Relaxed structures: In0.5Ga0.5P/In0.5625Al0.4375As0.125P0.875 on GaAs(001)

Each layer is strained to the substrate's lattice, and an alloy is one quasirandom cell.

A superlattice of the two layers (Al9As3Ga12In27P45), relaxed in r2SCAN:
96
Lattice="7.9917 0 0 0 7.9917 0 0 0 34.3553" pbc="T T T"
Ga 3.997 7.99 0.643
In 7.985 0.015 0.723
Ga 4.003 4.001 0.665
Ga 7.976 3.997 0.692
P 2.003 3.998 1.947
P 5.98 4.057 2.01
P 2.128 0.011 2.059
P 5.86 7.92 2.104
Ga 5.944 5.955 3.442
In 2.051 2.044 3.528
In 5.948 2.026 3.524
In 2.036 5.961 3.516
P 7.861 5.994 4.824
P 0.003 1.99 4.974
P 4.12 5.886 4.955
P 4.002 2.107 5.111
Ga 4.044 4.043 6.433
In 7.952 4.038 6.423
In 4.037 7.948 6.435
In 7.943 7.942 6.431
P 2.11 4.109 7.781
P 5.886 4.002 7.903
P 1.996 7.877 7.9
P 5.989 0.004 8.023
In 2.041 2.032 9.245
Ga 2.044 5.954 9.238
Ga 5.951 2.038 9.268
Ga 5.958 5.963 9.253
P 0.005 5.879 10.477
P 7.886 2.115 10.593
P 4.002 5.993 10.619
P 4.105 1.989 10.735
Ga 7.954 4.04 11.94
In 7.957 7.953 11.918
Ga 4.028 4.031 11.974
Ga 4.044 7.945 12.011
P 1.985 4.002 13.193
P 6.002 4.114 13.319
P 2.071 7.987 13.295
P 5.937 7.865 13.436
In 1.989 2.03 14.761
In 6.005 2.032 14.762
Ga 5.998 5.946 14.825
In 1.986 5.962 14.777
P 3.997 2.005 16.243
P 4.076 5.966 16.19
P 0 2.094 16.311
P 7.908 5.89 16.257
In 3.989 3.996 17.744
Al 7.984 3.995 17.702
In 4.028 7.975 17.713
In 7.958 7.98 17.712
P 6.098 3.998 19.108
P 1.884 3.921 19.151
As 1.999 0.076 19.317
P 5.992 7.984 19.269
Al 1.98 2.101 20.669
In 6.008 2.052 20.701
In 1.987 5.898 20.727
In 6.005 5.934 20.71
P 0.119 2.116 22.117
P 3.877 2.127 22.096
P 4 5.887 22.241
P 7.987 5.889 22.246
In 0.042 0.037 23.56
In 3.951 0.049 23.586
Al 0.031 3.969 23.578
Al 3.965 3.963 23.586
P 6.004 3.884 24.839
P 6.015 0.098 25.043
P 1.989 3.999 24.957
P 1.972 7.984 25.164
Al 1.937 2.048 26.339
Al 6.065 2.054 26.326
Al 1.977 5.939 26.381
In 6.018 5.926 26.37
As 4.004 2.026 27.611
P 0.003 2.13 27.719
P 3.888 5.968 27.736
P 0.114 5.869 27.836
In 0.011 0.037 29.172
In 3.984 0.005 29.214
Al 0.039 3.962 29.243
In 3.954 3.989 29.27
P 6.093 3.998 30.59
P 1.898 3.869 30.737
P 6.004 7.989 30.69
As 1.984 0.125 30.848
In 5.993 2.032 32.165
In 1.986 5.922 32.21
In 6.005 5.961 32.163
Al 1.993 2.081 32.285
P 0.058 2.103 33.643
P 3.937 2.023 33.671
P 7.976 5.904 33.704
P 4.008 5.979 33.71
